Relaxed structures from a DFT study of the etch step (*Ge)SiHF2 + HCl(g) → *GeH + SiHClF2(g) (HCl breaking the last Si-Ge back bond) on Ge(111), with one H on each top Ge atom

They can include metastable forms, forms that only their symmetry keeps from distorting, and reference structures, such as a clean host or a free molecule. Many lattices were held, and may come from another functional. Learned potentials proposed many of the starting structures, and made any amorphous part.

A slab (1 Cl, 2 F, 54 Ge, 19 H and 1 Si atoms), relaxed in r2SCAN+rVV10 with the first 27 atoms held:
77
Lattice="11.9997 0 0 -5.9999 10.3921 0 0 0 27.5" pbc="T T F"
H 0 0 6
H 4 0 6
H 8 0 6
H -2 3.464 6
H 2 3.464 6
H 6 3.464 6
H -4 6.928 6
H 0 6.928 6
H 4 6.928 6
Ge 0 0 7.541
Ge 4 0 7.541
Ge 8 0 7.541
Ge -2 3.464 7.541
Ge 2 3.464 7.541
Ge 6 3.464 7.541
Ge -4 6.928 7.541
Ge 0 6.928 7.541
Ge 4 6.928 7.541
Ge 0 2.309 8.358
Ge 4 2.309 8.358
Ge 8 2.309 8.358
Ge -2 5.773 8.358
Ge 2 5.773 8.358
Ge 6 5.773 8.358
Ge -4 9.237 8.358
Ge 0 9.237 8.358
Ge 4 9.237 8.358
Ge 0.012 2.313 10.792
Ge 4.008 2.31 10.794
Ge 8.008 2.313 10.796
Ge -1.996 5.777 10.796
Ge 2.007 5.776 10.795
Ge 6.011 5.776 10.796
Ge -3.989 9.241 10.795
Ge 0.005 9.24 10.795
Ge 4.008 9.242 10.795
Ge 2.01 1.156 11.615
Ge 6.01 1.157 11.613
Ge 10.014 1.16 11.607
Ge 0.008 4.622 11.608
Ge 4.011 4.62 11.607
Ge 8.009 4.62 11.623
Ge -1.99 8.084 11.621
Ge 2.008 8.087 11.61
Ge 6.011 8.085 11.612
Ge 10.025 1.165 14.046
Ge 0.018 4.626 14.048
Ge 4.019 4.617 14.049
Ge 2.025 1.155 14.058
Ge 6.022 1.166 14.056
Ge 8.023 4.632 14.068
Ge -1.975 8.094 14.065
Ge 2.012 8.095 14.054
Ge 6.032 8.091 14.057
Ge 0.02 0.008 14.845
Ge 8.028 0.017 14.835
Ge -1.976 3.469 14.844
Ge 2.015 3.467 14.835
Ge 6.025 3.474 14.85
Ge 0.022 6.927 14.848
Ge 4.02 6.933 14.825
Ge 4.029 0.01 14.855
Ge -3.97 6.938 14.863
H 0.015 0 16.395
H 4.025 0.014 16.403
H 8.04 0.041 16.381
H -1.967 3.46 16.394
H 2.017 3.467 16.386
H 6.01 3.472 16.399
H -3.97 6.942 16.41
H 0.033 6.907 16.395
Si 3.977 6.89 17.191
F 3.612 8.354 17.748
H 3.014 5.96 17.819
F 5.423 6.556 17.767
H 1.764 8.962 18.385
Cl 0.515 9.05 18.668

A slab (1 Cl, 2 F, 54 Ge, 19 H and 1 Si atoms), relaxed in r2SCAN+rVV10 with the first 27 atoms held:
77
Lattice="11.9997 0 0 -5.9999 10.3921 0 0 0 27.5" pbc="T T F"
H 0 0 6
H 4 0 6
H 8 0 6
H -2 3.464 6
H 2 3.464 6
H 6 3.464 6
H -4 6.928 6
H 0 6.928 6
H 4 6.928 6
Ge 0 0 7.541
Ge 4 0 7.541
Ge 8 0 7.541
Ge -2 3.464 7.541
Ge 2 3.464 7.541
Ge 6 3.464 7.541
Ge -4 6.928 7.541
Ge 0 6.928 7.541
Ge 4 6.928 7.541
Ge 0 2.309 8.358
Ge 4 2.309 8.358
Ge 8 2.309 8.358
Ge -2 5.773 8.358
Ge 2 5.773 8.358
Ge 6 5.773 8.358
Ge -4 9.237 8.358
Ge 0 9.237 8.358
Ge 4 9.237 8.358
Ge 0.007 2.314 10.795
Ge 4.007 2.315 10.796
Ge 8.007 2.314 10.794
Ge -1.99 5.78 10.795
Ge 2.01 5.776 10.796
Ge 6.006 5.777 10.796
Ge -3.987 9.244 10.794
Ge 0.011 9.244 10.793
Ge 4.012 9.243 10.795
Ge 2.009 1.16 11.616
Ge 6.009 1.159 11.611
Ge 10.009 1.159 11.613
Ge 0.01 4.622 11.615
Ge 4.009 4.62 11.624
Ge 8.011 4.624 11.61
Ge -1.987 8.089 11.612
Ge 2.011 8.087 11.608
Ge 6.015 8.088 11.608
Ge 2.006 8.084 14.048
Ge 6.015 8.088 14.048
Ge 2.012 1.162 14.061
Ge 6.012 1.157 14.052
Ge 10.01 1.153 14.055
Ge 0.01 4.619 14.059
Ge 4.014 4.62 14.07
Ge 8.011 4.62 14.052
Ge -1.991 8.087 14.054
Ge 0.013 0.001 14.843
Ge 4.013 0.002 14.841
Ge -1.99 3.461 14.84
Ge 6.018 3.462 14.846
Ge -3.988 6.928 14.839
Ge 0.008 6.929 14.839
Ge 4.013 6.937 14.818
Ge 2.011 10.389 14.839
Ge 2.011 3.47 14.855
H 4.018 0 16.392
H 6.036 3.443 16.393
H 2.006 3.465 16.406
H 10.002 3.455 16.39
H -3.99 6.929 16.39
H 0.004 6.933 16.389
H 4.012 6.968 16.358
H -5.989 10.386 16.393
H 2.012 10.383 16.39
F 4.566 4.852 18.226
Cl 2.082 6.299 18.826
F 4.847 7.304 18.868
Si 4.041 5.987 19.187
H 4.278 5.599 20.576

A slab (1 Cl, 2 F, 54 Ge, 19 H and 1 Si atoms), relaxed in r2SCAN+rVV10 with the first 27 atoms held:
77
Lattice="11.9997 0 0 -5.9999 10.3921 0 0 0 27.5" pbc="T T F"
H 0 0 6
H 4 0 6
H 8 0 6
H -2 3.464 6
H 2 3.464 6
H 6 3.464 6
H -4 6.928 6
H 0 6.928 6
H 4 6.928 6
Ge 0 0 7.541
Ge 4 0 7.541
Ge 8 0 7.541
Ge -2 3.464 7.541
Ge 2 3.464 7.541
Ge 6 3.464 7.541
Ge -4 6.928 7.541
Ge 0 6.928 7.541
Ge 4 6.928 7.541
Ge 0 2.309 8.358
Ge 4 2.309 8.358
Ge 8 2.309 8.358
Ge -2 5.773 8.358
Ge 2 5.773 8.358
Ge 6 5.773 8.358
Ge -4 9.237 8.358
Ge 0 9.237 8.358
Ge 4 9.237 8.358
Ge 0.004 2.307 10.796
Ge 4.004 2.305 10.797
Ge 8.001 2.308 10.796
Ge -1.999 5.775 10.791
Ge 2.002 5.77 10.795
Ge 6.002 5.774 10.795
Ge -3.998 9.241 10.796
Ge 0 9.24 10.794
Ge 4.003 9.239 10.795
Ge 2.004 1.156 11.625
Ge 6.004 1.153 11.625
Ge 10.003 1.154 11.616
Ge 0 4.617 11.606
Ge 4.005 4.614 11.611
Ge 8.004 4.618 11.608
Ge -1.998 8.082 11.609
Ge 2.002 8.082 11.603
Ge 6.004 8.083 11.615
Ge -0.003 4.613 14.045
Ge 8.001 4.615 14.046
Ge 1.994 8.08 14.044
Ge 5.999 1.147 14.071
Ge 10.003 1.15 14.06
Ge 2.001 1.151 14.071
Ge 4 4.602 14.055
Ge -2.004 8.083 14.051
Ge 6.008 8.087 14.06
Ge 1.992 3.464 14.849
Ge 6.012 3.46 14.846
Ge 9.999 3.461 14.839
Ge -0.004 6.92 14.831
Ge 4 6.92 14.826
Ge 8.003 6.919 14.846
Ge 2.006 10.385 14.85
Ge 0.001 0 14.861
Ge -2 10.384 14.858
H 0.005 0 16.408
H -1.997 3.466 16.389
H 1.98 3.491 16.397
H 6.054 3.467 16.391
H -0.002 6.917 16.381
H 8.002 6.914 16.396
H -1.996 10.356 16.404
H 2.016 10.364 16.4
Si 3.942 6.907 17.195
F 4.738 5.628 17.755
H 2.602 6.864 17.818
F 4.705 8.176 17.778
H 4.402 3.688 18.271
Cl 4.054 2.473 18.503

A slab (1 Cl, 2 F, 54 Ge, 19 H and 1 Si atoms), relaxed in r2SCAN+rVV10 with the first 27 atoms held:
77
Lattice="11.9997 0 0 -5.9999 10.3921 0 0 0 27.5" pbc="T T F"
H 0 0 6
H 4 0 6
H 8 0 6
H -2 3.464 6
H 2 3.464 6
H 6 3.464 6
H -4 6.928 6
H 0 6.928 6
H 4 6.928 6
Ge 0 0 7.541
Ge 4 0 7.541
Ge 8 0 7.541
Ge -2 3.464 7.541
Ge 2 3.464 7.541
Ge 6 3.464 7.541
Ge -4 6.928 7.541
Ge 0 6.928 7.541
Ge 4 6.928 7.541
Ge 0 2.309 8.358
Ge 4 2.309 8.358
Ge 8 2.309 8.358
Ge -2 5.773 8.358
Ge 2 5.773 8.358
Ge 6 5.773 8.358
Ge -4 9.237 8.358
Ge 0 9.237 8.358
Ge 4 9.237 8.358
Ge 0.003 2.311 10.791
Ge 3.997 2.309 10.794
Ge 7.997 2.312 10.796
Ge -2.002 5.773 10.797
Ge 1.998 5.773 10.795
Ge 6.001 5.771 10.796
Ge -3.996 9.235 10.795
Ge -0.006 9.238 10.795
Ge 3.999 9.237 10.795
Ge 2.001 1.152 11.611
Ge 5.998 1.155 11.614
Ge 10.002 1.156 11.602
Ge 0 4.617 11.614
Ge 4 4.617 11.613
Ge 8.001 4.618 11.624
Ge -1.999 8.079 11.624
Ge 1.996 8.084 11.608
Ge 6.002 8.081 11.608
Ge 10.014 1.165 14.043
Ge 2.006 1.159 14.051
Ge 5.987 1.162 14.059
Ge 0.002 4.618 14.056
Ge 3.996 4.614 14.057
Ge 7.997 4.62 14.07
Ge -2.001 8.083 14.068
Ge 1.991 8.076 14.052
Ge 6.005 8.084 14.051
Ge 0.007 0.002 14.835
Ge 8.009 0.008 14.8
Ge -1.997 3.467 14.848
Ge 4.002 6.931 14.838
Ge 3.996 -0.001 14.857
Ge 1.997 3.462 14.854
Ge 5.999 3.468 14.859
Ge -4 6.928 14.858
Ge -0.004 6.92 14.855
H 0.001 -0.001 16.386
H 3.994 0.01 16.404
H 8.056 0.036 16.362
H 1.999 3.445 16.4
H -1.989 3.45 16.398
H 5.993 3.456 16.407
H -4.001 6.934 16.405
H 0.011 6.902 16.4
Si 3.965 6.893 17.206
H 1.009 9.729 17.588
F 2.804 5.909 17.675
F 5.334 6.28 17.744
H 3.758 8.192 17.881
Cl 0.313 9.143 18.502

A slab (1 Cl, 2 F, 54 Ge, 19 H and 1 Si atoms), relaxed in r2SCAN+rVV10 with the first 27 atoms held:
77
Lattice="11.9997 0 0 -5.9999 10.3921 0 0 0 27.5" pbc="T T F"
H 0 0 6
H 4 0 6
H 8 0 6
H -2 3.464 6
H 2 3.464 6
H 6 3.464 6
H -4 6.928 6
H 0 6.928 6
H 4 6.928 6
Ge 0 0 7.541
Ge 4 0 7.541
Ge 8 0 7.541
Ge -2 3.464 7.541
Ge 2 3.464 7.541
Ge 6 3.464 7.541
Ge -4 6.928 7.541
Ge 0 6.928 7.541
Ge 4 6.928 7.541
Ge 0 2.309 8.358
Ge 4 2.309 8.358
Ge 8 2.309 8.358
Ge -2 5.773 8.358
Ge 2 5.773 8.358
Ge 6 5.773 8.358
Ge -4 9.237 8.358
Ge 0 9.237 8.358
Ge 4 9.237 8.358
Ge 0.011 2.308 10.791
Ge 4.01 2.305 10.794
Ge 8.008 2.307 10.796
Ge -1.994 5.773 10.796
Ge 2.008 5.773 10.794
Ge 6.009 5.771 10.795
Ge -3.992 9.233 10.797
Ge 0.003 9.237 10.797
Ge 4.006 9.236 10.795
Ge 2.01 1.151 11.611
Ge 6.01 1.153 11.622
Ge 10.013 1.154 11.607
Ge 0.008 4.616 11.606
Ge 4.01 4.615 11.606
Ge 8.008 4.615 11.617
Ge -1.992 8.079 11.626
Ge 2.005 8.083 11.61
Ge 6.007 8.079 11.615
Ge 10.02 1.153 14.045
Ge 0.009 4.615 14.045
Ge 4.011 4.606 14.048
Ge 2.018 1.143 14.052
Ge 6.014 1.152 14.067
Ge 8.013 4.618 14.061
Ge -1.988 8.081 14.072
Ge 2.001 8.088 14.054
Ge 6.019 8.079 14.06
Ge 8.025 0.007 14.843
Ge -1.986 3.458 14.84
Ge 2.005 3.454 14.832
Ge 0.013 6.915 14.849
Ge 4.006 6.922 14.827
Ge -5.986 10.389 14.846
Ge 6.014 3.463 14.852
Ge -3.984 6.922 14.862
Ge -1.983 10.39 14.859
H 3.997 0.01 16.406
H 8.052 0.034 16.388
H -1.977 3.453 16.39
H 2.006 3.453 16.382
H 6.004 3.474 16.402
H -3.982 6.921 16.409
H 0.032 6.888 16.397
H -5.99 10.385 16.396
Si 3.954 6.865 17.195
H 3.203 5.75 17.811
F 5.434 6.834 17.78
F 3.289 8.217 17.758
H 1.438 8.892 18.274
Cl 0.209 9.188 18.503

A free molecule (1 Cl, 2 F, 1 H and 1 Si atoms), relaxed in r2SCAN+rVV10:
5
pbc="F F F"
Si 0.049 -0.078 0.038
H -0.333 -1.346 0.654
F 0.909 -0.349 -1.254
F 0.941 0.757 1.032
Cl -1.566 1.017 -0.47
